Relaxed point defects in Mg2SbN3 (Cmc21)

Each is one defect in a periodic cell, named by the atoms that it adds and removes. Nearby atoms may have rearranged, and its site needn't be the most stable one. Unless it was free, the lattice is the bulk crystal's, which may come from another functional.

One interstitial Sb atom (Mg24N36Sb13, charge +3), loosely relaxed in r2SCAN:
73
Lattice="10.2561 0 0 0 0 10.7149 5.128 -8.8458 5.3575" pbc="T T T"
N 10.274 -2.04 2.015
N 3.523 -1.957 2.096
N 6.816 -1.902 2.061
Mg 6.895 -3.883 2.643
Mg 1.768 -0.977 2.632
Sb 5.169 -1.011 2.596
Mg 8.537 -0.94 2.668
Mg 3.46 -3.868 2.81
Sb 10.126 -3.908 2.778
N 5.219 -0.809 4.642
N 8.553 -6.887 4.696
N 5.198 -6.825 4.655
N 6.841 -3.95 4.705
N 1.649 -1.022 4.696
N 10.167 -3.81 4.793
N 8.623 -0.978 4.766
N 11.882 -7.018 4.876
Mg 11.962 -4.922 4.879
N 3.544 -3.946 4.954
Mg 13.765 -7.996 5.108
Sb 10.119 -7.905 5.199
Mg 3.431 -1.839 5.222
Sb 5.258 -4.911 5.27
Mg 6.906 -1.98 5.315
Sb 10.272 -1.862 5.35
Mg 6.889 -7.916 5.355
Mg 8.497 -4.94 5.414
Mg 12.039 -7.02 6.956
Mg 3.407 -3.804 7.136
N 13.862 -7.913 7.216
N 10.225 -7.954 7.252
N 5.177 -5.023 7.308
N 3.461 -1.833 7.311
N 6.854 -7.836 7.429
N 6.78 -1.952 7.388
N 10.3 -2.031 7.39
N 8.593 -4.874 7.49
N 11.875 -4.907 7.458
Sb 5.189 -6.981 7.937
Sb 5.133 -1.072 7.942
Mg 8.556 -6.866 8.026
Mg 6.846 -3.911 8.035
Sb 10.204 -3.943 8.034
Mg 1.769 -0.951 8.047
Mg 8.512 -1.03 8.014
Sb 12.96 -5.72 9.086
N 5.143 -6.83 10.049
N 5.074 -0.993 9.986
N 8.634 -6.89 10.101
N 6.733 -3.954 10.114
N 10.293 -3.873 10.079
N 8.596 -1.133 10.053
N 1.659 -1.044 10.132
N 3.324 -4.149 10.331
N 11.943 -6.697 10.594
Mg 6.91 -7.905 10.668
Sb 10.243 -7.768 10.722
Mg 8.501 -4.908 10.676
Mg 3.353 -2.044 10.704
Mg 6.864 -1.984 10.705
Sb 10.253 -1.915 10.685
Sb 5.182 -4.904 10.759
Mg 13.693 -7.955 10.899
Mg 11.799 -4.739 11.3
N 6.813 -7.843 12.732
N 8.608 -4.865 12.745
N 10.273 -7.945 12.751
N 5.138 -4.998 12.779
N 13.764 -7.856 12.944
Mg 8.498 -6.84 13.339
N 11.881 -4.827 13.3
Sb 5.199 -6.964 13.354
Mg 12.005 -6.915 13.437

One interstitial Sb atom (Mg24N36Sb13, charge +4, atomic moments summing to 0.7 μB), loosely relaxed in r2SCAN:
73
Lattice="10.2561 0 0 0 0 10.7149 5.128 -8.8458 5.3575" pbc="T T T"
N 10.261 -2.013 2.023
N 3.518 -1.981 2.062
N 6.822 -1.895 2.062
Mg 1.774 -1 2.633
Sb 5.157 -1.03 2.581
Mg 6.906 -3.875 2.657
Mg 8.519 -0.918 2.698
Mg 3.46 -3.871 2.81
Sb 10.127 -3.898 2.765
N 5.213 -0.828 4.626
N 8.539 -6.889 4.671
N 5.176 -6.822 4.689
N 6.848 -3.952 4.72
N 1.645 -1.018 4.697
Mg 11.967 -4.925 4.829
N 10.183 -3.818 4.784
N 8.631 -0.99 4.779
N 11.85 -7.012 4.872
N 3.537 -3.946 4.958
Mg 13.722 -7.947 5.136
Sb 10.089 -7.923 5.177
Mg 3.427 -1.836 5.223
Mg 6.89 -7.921 5.325
Sb 5.257 -4.895 5.272
Mg 6.913 -1.983 5.323
Mg 8.513 -4.946 5.404
Sb 10.278 -1.878 5.356
Mg 11.923 -6.977 6.93
Mg 3.399 -3.792 7.139
N 10.182 -7.98 7.232
N 5.176 -5.004 7.323
N 3.469 -1.826 7.308
N 6.858 -7.857 7.407
N 13.767 -7.753 7.384
N 10.318 -2.052 7.4
N 6.807 -1.943 7.396
N 8.623 -4.887 7.484
N 11.92 -4.949 7.513
Sb 5.254 -6.942 7.939
Sb 5.149 -1.074 7.926
Mg 8.562 -6.874 8.022
Mg 6.874 -3.899 8.028
Mg 8.529 -1.024 8.05
Mg 1.777 -0.948 8.041
Sb 10.225 -3.957 8.059
Sb 13.014 -5.796 9.077
N 5.067 -6.797 10.024
N 5.082 -1.005 9.97
N 8.629 -6.894 10.098
N 6.751 -3.955 10.109
N 10.297 -3.873 10.096
N 8.609 -1.082 10.108
N 1.666 -1.05 10.123
N 3.346 -4.194 10.269
N 11.971 -6.739 10.534
Mg 6.899 -7.913 10.678
Sb 10.238 -7.794 10.696
Mg 8.51 -4.911 10.686
Mg 3.356 -2.058 10.668
Mg 6.877 -1.979 10.708
Sb 10.263 -1.91 10.695
Sb 5.201 -4.886 10.774
Mg 13.69 -7.991 10.934
Mg 11.816 -4.764 11.269
N 10.283 -7.942 12.722
N 6.796 -7.834 12.733
N 8.607 -4.857 12.747
N 5.142 -4.992 12.791
N 13.757 -7.851 12.963
Mg 8.499 -6.836 13.318
N 11.881 -4.829 13.272
Sb 5.189 -6.959 13.376
Mg 11.994 -6.92 13.438

N in place of one Mg atom (Mg23N37Sb12, charge +1), loosely relaxed in r2SCAN:
72
Lattice="10.2561 0 0 0 0 10.7149 5.128 -8.8458 5.3575" pbc="T T T"
N 10.269 -1.994 2.025
N 3.545 -1.983 2.078
N 6.827 -1.93 2.093
Sb 10.241 -3.979 2.653
Mg 3.387 -3.934 2.707
Mg 6.853 -3.923 2.685
Mg 1.811 -1.085 2.68
Sb 5.169 -1.084 2.687
Mg 8.498 -0.884 2.7
N 11.761 -6.867 4.724
N 4.93 -6.717 4.668
N 10.191 -3.834 4.698
N 1.633 -0.982 4.723
N 5.116 -0.908 4.72
N 8.323 -7.411 4.815
N 6.729 -3.97 4.757
N 3.412 -3.916 4.781
N 8.577 -0.994 4.777
Sb 5.057 -4.839 5.334
Sb 10.233 -1.865 5.319
Sb 10.284 -7.935 5.374
Mg 13.582 -7.801 5.369
Mg 8.408 -4.904 5.378
Mg 11.954 -4.895 5.368
Mg 3.351 -1.964 5.378
Mg 6.869 -1.997 5.368
N 7.501 -8.375 5.539
N 7.395 -8.276 6.797
N 10.3 -7.976 7.389
N 13.681 -7.76 7.442
N 5.077 -4.947 7.369
N 8.604 -4.872 7.436
N 11.873 -4.844 7.447
N 10.273 -1.984 7.38
N 6.791 -1.924 7.449
N 3.449 -1.892 7.469
Sb 5.173 -6.953 7.95
Mg 8.568 -6.862 7.981
Mg 3.364 -3.898 8.027
Mg 6.835 -3.919 8.04
Sb 10.247 -3.928 8.001
Sb 5.134 -1.048 7.988
Mg 8.501 -0.91 8.015
Mg 1.768 -0.847 7.987
Mg 11.996 -6.809 8.073
N 5.212 -0.972 10.05
N 8.548 -6.93 10.056
N 11.837 -6.879 10.144
N 5.044 -6.775 10.051
N 3.469 -3.96 10.102
N 6.785 -3.983 10.127
N 10.321 -3.693 10.057
N 8.636 -0.943 10.116
N 1.9 -0.717 10.172
Mg 6.776 -7.834 10.693
Sb 10.203 -7.802 10.68
Mg 13.594 -7.844 10.715
Sb 5.113 -4.867 10.685
Mg 8.488 -4.948 10.732
Mg 12.007 -4.897 10.724
Mg 3.527 -2.046 10.732
Mg 6.937 -2.024 10.726
Sb 10.283 -1.762 10.731
N 10.189 -7.937 12.736
N 6.687 -7.78 12.738
N 5.113 -4.965 12.727
N 13.672 -7.79 12.792
N 11.892 -4.837 12.8
N 8.603 -4.929 12.852
Sb 5.06 -6.899 13.391
Mg 8.4 -6.938 13.372
Mg 11.945 -6.835 13.351

N in place of one Mg atom (Mg23N37Sb12, charge +3), loosely relaxed in r2SCAN:
72
Lattice="10.2561 0 0 0 0 10.7149 5.128 -8.8458 5.3575" pbc="T T T"
N 3.507 -1.943 2.038
N 10.254 -2.011 2.064
N 6.801 -1.926 2.072
Mg 6.882 -3.926 2.641
Sb 10.269 -4.001 2.673
Mg 3.395 -3.925 2.668
Mg 1.795 -1.071 2.701
Sb 5.148 -1.093 2.697
Mg 8.487 -0.954 2.728
N 11.71 -6.874 4.723
N 4.927 -6.721 4.663
N 6.771 -3.965 4.715
N 10.22 -3.844 4.712
N 1.657 -0.991 4.735
N 5.117 -0.922 4.727
N 3.437 -3.908 4.764
N 8.602 -1.013 4.787
N 8.209 -7.35 5.058
Sb 5.098 -4.823 5.242
Mg 13.554 -7.824 5.276
Sb 10.262 -1.88 5.326
Sb 10.259 -7.953 5.414
Mg 8.444 -4.864 5.408
Mg 11.974 -4.899 5.359
Mg 3.359 -1.968 5.402
Mg 6.88 -1.995 5.357
N 7.31 -8.208 5.677
N 6.974 -7.988 6.998
N 5.192 -4.989 7.3
N 10.288 -7.978 7.413
N 13.723 -7.847 7.363
N 11.925 -4.869 7.442
N 10.312 -1.984 7.39
N 6.791 -1.928 7.439
N 8.657 -4.846 7.452
N 3.453 -1.905 7.513
Sb 5.086 -6.903 7.833
Mg 8.606 -6.815 8.017
Mg 3.399 -3.912 8.01
Mg 6.913 -3.896 8.041
Sb 10.31 -3.926 7.999
Sb 5.146 -1.038 7.98
Mg 1.775 -0.851 7.985
Mg 8.521 -0.932 7.973
Mg 12.005 -6.83 8.064
N 5.194 -6.846 9.869
N 5.175 -0.955 10.038
N 8.597 -6.919 10.076
N 11.895 -6.909 10.127
N 3.524 -4.007 10.076
N 6.838 -3.981 10.114
N 10.383 -3.691 10.063
N 8.627 -0.962 10.079
N 1.829 -0.491 10.358
Sb 5.186 -4.892 10.627
Mg 6.87 -7.873 10.711
Mg 13.643 -7.877 10.696
Sb 10.246 -7.81 10.674
Mg 8.544 -4.946 10.736
Mg 12.047 -4.925 10.724
Mg 3.545 -2.072 10.71
Mg 6.918 -2.019 10.713
Sb 10.211 -1.803 10.789
N 10.198 -7.937 12.735
N 5.137 -4.996 12.665
N 6.719 -7.783 12.763
N 13.701 -7.797 12.771
N 8.63 -4.928 12.85
N 11.915 -4.851 12.796
Mg 11.955 -6.846 13.336
Sb 5.078 -6.908 13.386
Mg 8.429 -6.913 13.357

N in place of one Mg atom (Mg23N37Sb12, charge -1), loosely relaxed in r2SCAN:
72
Lattice="10.2561 0 0 0 0 10.7149 5.128 -8.8458 5.3575" pbc="T T T"
N 10.22 -2.036 2.006
N 3.517 -1.936 2.097
N 6.796 -1.939 2.087
Mg 1.759 -0.951 2.512
Sb 10.227 -3.98 2.645
Mg 3.373 -3.906 2.702
Mg 6.845 -3.917 2.699
Sb 5.16 -1.052 2.673
Mg 8.5 -0.915 2.672
N 1.605 -0.969 4.647
N 11.921 -6.88 4.742
N 4.92 -6.694 4.68
N 10.218 -3.845 4.689
N 5.124 -0.893 4.714
N 6.725 -3.954 4.774
N 3.421 -3.894 4.776
N 8.56 -1.012 4.756
N 8.638 -6.928 4.892
Mg 3.337 -1.931 5.326
Sb 10.229 -1.881 5.284
N 7.584 -7.887 5.428
Mg 13.661 -7.873 5.399
Sb 10.37 -7.83 5.394
Mg 8.451 -4.874 5.38
Mg 11.987 -4.898 5.376
Sb 5.054 -4.828 5.357
Mg 6.852 -1.987 5.381
N 7.58 -8.089 6.658
N 10.22 -2.022 7.326
N 10.398 -7.947 7.415
N 5.053 -4.945 7.393
N 8.57 -4.853 7.431
N 3.458 -1.874 7.404
N 13.742 -7.775 7.477
N 11.869 -4.843 7.461
N 6.76 -1.91 7.463
Sb 5.233 -6.965 7.999
Mg 8.645 -6.826 7.993
Sb 10.214 -3.954 8.021
Sb 5.104 -1.02 8.003
Mg 8.492 -0.934 8.039
Mg 12.068 -6.805 8.096
Mg 3.34 -3.856 8.064
Mg 6.816 -3.914 8.051
Mg 1.711 -0.951 8.069
N 1.638 -1.519 9.964
N 8.543 -6.971 10.065
N 5.056 -6.797 10.103
N 3.468 -3.983 10.134
N 6.74 -3.991 10.135
N 10.101 -3.95 10.06
N 8.567 -1.018 10.124
N 5.121 -0.894 10.066
N 11.866 -6.892 10.164
Mg 6.791 -7.869 10.737
Mg 13.613 -7.868 10.726
Sb 10.217 -7.793 10.695
Mg 8.428 -4.993 10.73
Sb 5.09 -4.886 10.715
Mg 11.957 -4.882 10.708
Mg 3.382 -2.018 10.733
Mg 6.865 -2.019 10.717
Sb 10.201 -1.974 10.656
N 10.22 -7.908 12.751
N 6.745 -7.817 12.811
N 13.716 -7.817 12.799
N 5.113 -4.979 12.759
N 8.579 -4.913 12.838
N 11.887 -4.843 12.796
Sb 5.099 -6.922 13.423
Mg 12.004 -6.832 13.372
Mg 8.448 -6.888 13.456

N in place of one Mg atom (Mg23N37Sb12, charge +2, atomic moments summing to 0.7 μB), loosely relaxed in r2SCAN:
72
Lattice="10.2561 0 0 0 0 10.7149 5.128 -8.8458 5.3575" pbc="T T T"
N 10.268 -2 2.036
N 3.535 -1.967 2.055
N 6.819 -1.934 2.084
Sb 10.258 -3.983 2.663
Mg 3.395 -3.928 2.69
Mg 6.874 -3.926 2.667
Mg 1.812 -1.089 2.688
Sb 5.163 -1.09 2.689
Mg 8.498 -0.929 2.71
N 11.743 -6.867 4.722
N 4.946 -6.723 4.675
N 6.757 -3.966 4.74
N 10.21 -3.834 4.706
N 1.65 -0.979 4.724
N 5.121 -0.916 4.722
N 3.429 -3.91 4.777
N 8.596 -0.999 4.778
N 8.284 -7.402 4.889
Mg 13.568 -7.812 5.312
Sb 5.084 -4.829 5.285
Sb 10.255 -1.869 5.322
Sb 10.275 -7.942 5.385
Mg 8.437 -4.887 5.384
Mg 11.966 -4.897 5.364
Mg 3.359 -1.96 5.393
Mg 6.882 -1.992 5.361
N 7.429 -8.31 5.598
N 7.226 -8.161 6.876
N 5.133 -4.95 7.338
N 10.302 -7.98 7.396
N 13.679 -7.805 7.401
N 8.634 -4.862 7.438
N 11.9 -4.854 7.447
N 10.3 -1.981 7.384
N 6.799 -1.922 7.442
N 3.457 -1.894 7.492
Sb 5.071 -6.891 7.918
Mg 8.605 -6.842 7.995
Mg 3.376 -3.894 8.023
Mg 6.884 -3.902 8.041
Sb 10.279 -3.923 8.003
Sb 5.149 -1.04 7.987
Mg 8.518 -0.919 7.999
Mg 1.779 -0.842 8.007
Mg 11.986 -6.814 8.073
N 5.11 -6.8 9.977
N 5.211 -0.967 10.043
N 8.575 -6.921 10.061
N 11.866 -6.891 10.14
N 3.499 -3.979 10.092
N 6.818 -3.982 10.121
N 10.352 -3.69 10.061
N 8.642 -0.949 10.1
N 1.874 -0.637 10.233
Mg 13.614 -7.862 10.715
Mg 6.828 -7.849 10.706
Sb 10.224 -7.809 10.679
Sb 5.153 -4.865 10.667
Mg 8.524 -4.944 10.741
Mg 12.028 -4.906 10.726
Mg 3.53 -2.045 10.714
Mg 6.943 -2.019 10.72
Sb 10.273 -1.768 10.747
N 10.195 -7.934 12.736
N 6.705 -7.779 12.745
N 5.127 -4.978 12.705
N 13.69 -7.789 12.787
N 11.907 -4.839 12.799
N 8.622 -4.933 12.86
Mg 11.951 -6.836 13.345
Sb 5.077 -6.906 13.393
Mg 8.414 -6.932 13.387

Mg in place of one N atom (Mg25N35Sb12, charge +1), loosely relaxed in r2SCAN:
72
Lattice="10.2561 0 0 0 0 10.7149 5.128 -8.8458 5.3575" pbc="T T T"
N 10.264 -2.012 2.042
N 3.505 -1.993 2.054
N 6.825 -1.873 2.111
Sb 5.129 -1.058 2.62
Mg 1.795 -0.981 2.619
Mg 6.887 -3.868 2.706
Sb 10.208 -3.938 2.707
Mg 8.522 -0.846 2.702
Mg 3.403 -3.884 2.82
N 8.558 -6.89 4.653
N 5.151 -6.807 4.696
N 10.229 -3.829 4.745
N 1.661 -1.013 4.724
N 5.172 -0.861 4.67
N 6.821 -3.968 4.78
N 8.636 -0.986 4.801
N 3.512 -3.937 4.891
N 11.842 -6.963 4.955
Sb 10.099 -7.909 5.226
Mg 6.872 -7.922 5.256
Mg 13.734 -7.911 5.312
Mg 12.003 -4.866 5.285
Mg 6.904 -2.01 5.346
Mg 3.417 -1.93 5.323
Sb 5.183 -4.877 5.352
Mg 8.509 -4.942 5.397
Sb 10.282 -1.894 5.357
Mg 11.869 -6.984 7.1
N 10.141 -8.007 7.269
N 6.89 -7.903 7.264
N 5.173 -5.021 7.368
N 10.312 -2.077 7.4
N 6.827 -1.928 7.431
N 3.493 -1.804 7.377
N 13.733 -7.666 7.459
N 8.657 -4.891 7.481
N 11.995 -4.936 7.466
Mg 3.501 -3.75 7.829
Mg 8.517 -6.888 8.014
Sb 5.179 -1.024 7.954
Mg 1.754 -0.938 8.041
Sb 5.337 -7.023 8.085
Sb 10.315 -4.025 8.05
Mg 6.873 -3.932 8.087
Mg 8.554 -1.01 8.112
Mg 13.169 -5.967 8.932
N 3.441 -4.177 9.998
N 5.115 -0.98 9.995
N 8.634 -6.904 10.115
N 10.274 -3.88 10.094
N 1.69 -1.095 10.102
N 6.704 -3.987 10.167
N 8.619 -1.057 10.173
N 11.98 -6.836 10.297
Mg 6.975 -7.932 10.741
Sb 10.297 -7.771 10.669
Mg 8.475 -4.905 10.702
Mg 3.404 -2.143 10.662
Mg 6.874 -2.027 10.748
Sb 10.281 -1.927 10.709
Sb 5.143 -5.068 10.805
Mg 13.478 -8.03 11.002
Mg 11.947 -4.858 10.98
N 10.299 -7.909 12.729
N 6.745 -7.804 12.772
N 8.604 -4.837 12.778
N 5.113 -4.878 12.922
N 13.727 -7.832 12.988
N 11.904 -4.842 13.016
Mg 8.498 -6.821 13.312
Sb 5.135 -6.851 13.386
Mg 11.993 -6.842 13.524

Mg in place of one N atom (Mg25N35Sb12, charge +3), loosely relaxed in r2SCAN:
72
Lattice="10.2561 0 0 0 0 10.7149 5.128 -8.8458 5.3575" pbc="T T T"
N 3.375 -1.718 1.994
N 10.222 -2.036 2.063
N 6.738 -1.908 2.099
Mg 3.372 -3.859 2.63
Sb 10.218 -3.991 2.686
Mg 6.85 -3.899 2.703
Sb 5.122 -1.031 2.711
Mg 8.484 -0.949 2.701
Mg 1.648 -1.353 3.015
N 4.971 -6.72 4.603
N 3.471 -3.888 4.732
N 10.223 -3.856 4.73
N 5.077 -0.916 4.741
N 11.943 -6.861 4.76
N 6.772 -3.989 4.775
N 8.559 -1.031 4.769
N 8.522 -7.056 4.924
N 1.615 -1.028 4.973
Sb 10.339 -7.783 5.286
Sb 5.096 -4.825 5.329
Mg 13.651 -7.855 5.414
Mg 8.474 -4.963 5.411
Mg 12.005 -4.866 5.352
Mg 6.854 -2.005 5.381
Sb 10.161 -1.924 5.41
Mg 3.377 -1.994 5.499
Mg 8.016 -8.732 6.37
N 10.071 -7.959 7.339
N 5.156 -5.045 7.367
N 11.887 -4.853 7.427
N 10.215 -2.008 7.442
N 13.779 -7.808 7.491
N 8.619 -4.813 7.479
N 6.781 -1.907 7.456
N 3.479 -1.959 7.577
Sb 5.277 -7.028 7.973
Mg 12.045 -6.812 8.041
Mg 3.398 -3.997 8.033
Mg 6.866 -3.885 8.032
Mg 1.722 -1.007 7.973
Sb 5.145 -1.039 8.036
Sb 10.277 -3.937 8.05
Mg 8.482 -0.921 8.071
Mg 8.743 -6.623 8.271
N 11.84 -6.909 10.092
N 5.169 -6.831 10.052
N 3.458 -4.067 10.096
N 6.786 -3.941 10.107
N 10.287 -3.794 10.095
N 5.134 -0.889 10.083
N 8.623 -0.978 10.159
N 8.565 -6.914 10.251
N 1.699 -0.9 10.253
Mg 3.416 -2.128 10.511
Mg 13.608 -7.874 10.618
Sb 5.152 -4.877 10.615
Sb 10.247 -7.821 10.739
Mg 11.981 -4.948 10.742
Mg 6.886 -1.981 10.73
Sb 10.262 -1.862 10.742
Mg 8.499 -4.873 10.763
Mg 6.837 -7.875 10.86
N 13.642 -7.816 12.704
N 5.099 -4.911 12.665
N 10.234 -7.932 12.781
N 8.574 -4.86 12.832
N 11.889 -4.831 12.826
N 6.694 -7.772 13.011
Sb 4.943 -6.82 13.269
Mg 8.533 -6.82 13.329
Mg 11.981 -6.823 13.375
Mg 6.69 -7.76 15.124

Mg in place of one N atom (Mg25N35Sb12, charge +5), loosely relaxed in r2SCAN:
72
Lattice="10.2561 0 0 0 0 10.7149 5.128 -8.8458 5.3575" pbc="T T T"
N 3.532 -1.991 2.015
N 10.244 -1.985 2.051
N 6.832 -1.874 2.116
Sb 5.142 -1.034 2.63
Sb 10.188 -3.911 2.734
Mg 6.965 -3.845 2.708
Mg 1.779 -1.034 2.662
Mg 3.357 -3.845 2.827
Mg 8.533 -0.896 2.803
N 8.559 -6.892 4.674
N 6.858 -3.959 4.748
N 1.679 -1.061 4.729
N 5.176 -0.863 4.675
N 5.16 -6.782 4.795
N 10.215 -3.836 4.758
N 11.84 -6.967 4.906
N 3.496 -3.92 4.871
N 8.653 -1.013 4.878
Sb 10.106 -7.912 5.218
Mg 11.977 -4.877 5.225
Mg 6.949 -7.941 5.269
Sb 5.19 -4.764 5.266
Mg 6.901 -2.004 5.335
Mg 8.54 -4.949 5.407
Mg 3.43 -1.929 5.353
Sb 10.304 -1.924 5.39
Mg 11.948 -7.015 6.993
N 10.176 -7.992 7.263
N 5.182 -4.984 7.32
N 6.866 -7.881 7.41
Sb 5.189 -6.976 7.421
N 10.353 -2.112 7.416
N 6.805 -1.944 7.405
N 3.486 -1.85 7.413
N 12.002 -5.001 7.48
N 8.663 -4.887 7.488
Mg 3.44 -3.805 7.756
N 13.7 -7.641 7.881
Mg 8.577 -6.854 8.043
Mg 6.922 -3.921 7.998
Sb 5.167 -1.045 7.967
Sb 10.336 -4.05 8.05
Mg 8.576 -1.163 8.072
Mg 1.757 -0.973 8.054
Mg 13.002 -6.023 9.042
N 3.412 -4.217 9.994
N 5.123 -0.996 10.008
N 8.66 -6.901 10.114
N 6.774 -3.983 10.115
N 10.307 -3.873 10.092
N 8.621 -1.097 10.125
N 1.646 -1.045 10.117
N 11.995 -6.824 10.547
Sb 10.295 -7.788 10.707
Mg 8.563 -4.93 10.715
Mg 3.35 -1.991 10.656
Sb 10.266 -1.934 10.723
Mg 7.142 -8.059 10.761
Mg 6.908 -1.92 10.773
Sb 5.122 -4.564 10.868
Mg 11.879 -4.836 11.07
Mg 13.355 -8.166 11.165
N 6.766 -7.811 12.744
N 10.253 -7.945 12.752
N 5.115 -4.944 12.839
N 8.616 -4.842 12.769
N 11.894 -4.793 13.072
N 13.728 -7.864 13.16
Mg 8.52 -6.813 13.332
Sb 5.182 -6.924 13.408
Mg 11.905 -6.798 13.429
Mg 13.612 -7.953 15.405

Mg in place of one N atom (Mg25N35Sb12, charge +2, atomic moments summing to 0.7 μB), loosely relaxed in r2SCAN:
72
Lattice="10.2561 0 0 0 0 10.7149 5.128 -8.8458 5.3575" pbc="T T T"
N 10.261 -2.012 2.043
N 3.505 -1.996 2.057
N 6.821 -1.874 2.11
Sb 5.127 -1.059 2.628
Mg 1.787 -0.999 2.636
Mg 6.89 -3.875 2.678
Sb 10.208 -3.937 2.716
Mg 8.524 -0.864 2.707
Mg 3.411 -3.898 2.793
N 8.547 -6.899 4.674
N 5.152 -6.808 4.704
N 1.663 -1.03 4.726
N 5.17 -0.861 4.675
N 6.818 -3.979 4.754
N 10.229 -3.832 4.75
N 8.637 -1.004 4.794
N 3.524 -3.952 4.867
N 11.845 -6.972 4.96
Sb 10.099 -7.916 5.222
Mg 6.87 -7.915 5.295
Mg 13.726 -7.908 5.306
Sb 5.189 -4.874 5.343
Mg 12.003 -4.869 5.27
Mg 6.9 -2.018 5.331
Mg 3.422 -1.946 5.317
Mg 8.517 -4.943 5.389
Sb 10.282 -1.9 5.365
Mg 11.85 -6.977 7.094
N 10.131 -8.013 7.267
N 6.863 -7.883 7.343
N 5.185 -4.998 7.371
N 10.316 -2.069 7.408
N 6.83 -1.917 7.415
N 3.492 -1.808 7.374
N 13.728 -7.648 7.503
N 8.664 -4.888 7.474
N 11.993 -4.934 7.46
Mg 3.488 -3.75 7.815
Mg 8.535 -6.873 8.028
Sb 10.317 -4.015 8.046
Sb 5.178 -1.025 7.953
Sb 5.298 -6.965 8.065
Mg 6.909 -3.905 8.059
Mg 8.555 -1.013 8.116
Mg 1.762 -0.941 8.059
Mg 13.105 -5.952 8.947
N 3.435 -4.181 9.995
N 5.115 -0.988 9.995
N 8.636 -6.9 10.118
N 6.744 -3.961 10.143
N 10.286 -3.873 10.09
N 1.691 -1.076 10.129
N 8.625 -1.044 10.178
N 11.968 -6.834 10.317
Sb 10.291 -7.775 10.683
Sb 5.168 -4.991 10.726
Mg 8.503 -4.905 10.706
Mg 3.399 -2.122 10.672
Sb 10.281 -1.926 10.715
Mg 7.038 -7.984 10.763
Mg 6.882 -1.997 10.751
Mg 13.417 -8.08 11.009
Mg 11.931 -4.859 11.006
N 10.291 -7.911 12.739
N 6.752 -7.809 12.768
N 5.117 -4.934 12.819
N 8.609 -4.841 12.778
N 13.727 -7.835 12.976
N 11.903 -4.843 13.031
Mg 8.498 -6.82 13.33
Sb 5.138 -6.886 13.392
Mg 11.989 -6.845 13.524

Mg in place of one N atom (Mg25N35Sb12, charge +4, atomic moments summing to 0.6 μB), loosely relaxed in r2SCAN:
72
Lattice="10.2561 0 0 0 0 10.7149 5.128 -8.8458 5.3575" pbc="T T T"
N 3.514 -1.959 2.049
N 10.238 -1.982 2.05
N 6.833 -1.857 2.119
Mg 6.914 -3.859 2.645
Sb 5.139 -1.029 2.634
Sb 10.185 -3.905 2.737
Mg 1.774 -1.025 2.669
Mg 3.401 -3.858 2.77
Mg 8.529 -0.89 2.802
N 8.553 -6.892 4.688
N 6.849 -3.957 4.713
N 1.67 -1.033 4.739
N 5.18 -0.853 4.68
N 5.157 -6.781 4.794
N 3.506 -3.92 4.835
N 10.217 -3.827 4.762
N 11.84 -6.963 4.901
N 8.65 -1.003 4.883
Sb 10.105 -7.914 5.22
Mg 11.99 -4.866 5.212
Mg 6.934 -7.947 5.279
Sb 5.191 -4.767 5.268
Mg 6.9 -2.003 5.331
Mg 3.425 -1.926 5.333
Mg 8.529 -4.938 5.398
Sb 10.302 -1.912 5.392
Mg 11.951 -7.001 6.989
N 10.182 -7.981 7.266
N 5.187 -4.961 7.324
N 6.859 -7.872 7.418
N 10.352 -2.104 7.421
N 6.804 -1.945 7.406
N 3.487 -1.848 7.395
Sb 5.195 -6.947 7.508
N 12.002 -4.985 7.464
N 8.661 -4.882 7.482
Mg 3.446 -3.788 7.814
N 13.691 -7.631 7.881
Mg 8.577 -6.85 8.045
Sb 10.335 -4.044 8.047
Mg 6.929 -3.907 8.045
Sb 5.164 -1.046 7.968
Mg 8.57 -1.144 8.067
Mg 1.768 -0.97 8.068
Mg 12.989 -5.998 9.052
N 3.422 -4.203 10.013
N 5.121 -0.994 10.008
N 8.654 -6.896 10.12
N 6.759 -3.979 10.143
N 10.305 -3.874 10.092
N 1.679 -1.071 10.139
N 8.612 -1.104 10.131
N 11.983 -6.816 10.551
Sb 10.288 -7.783 10.719
Sb 5.158 -4.927 10.718
Mg 8.549 -4.914 10.714
Mg 3.396 -2.085 10.679
Sb 10.272 -1.929 10.718
Mg 7.096 -8.013 10.77
Mg 6.883 -1.967 10.772
Mg 13.401 -8.121 11.14
Mg 11.905 -4.814 11.069
N 10.249 -7.941 12.763
N 6.769 -7.821 12.775
N 5.114 -4.962 12.788
N 8.616 -4.841 12.774
N 11.894 -4.785 13.076
N 13.732 -7.86 13.158
Mg 8.512 -6.813 13.343
Sb 5.186 -6.899 13.411
Mg 11.912 -6.796 13.418
Mg 13.618 -7.954 15.407
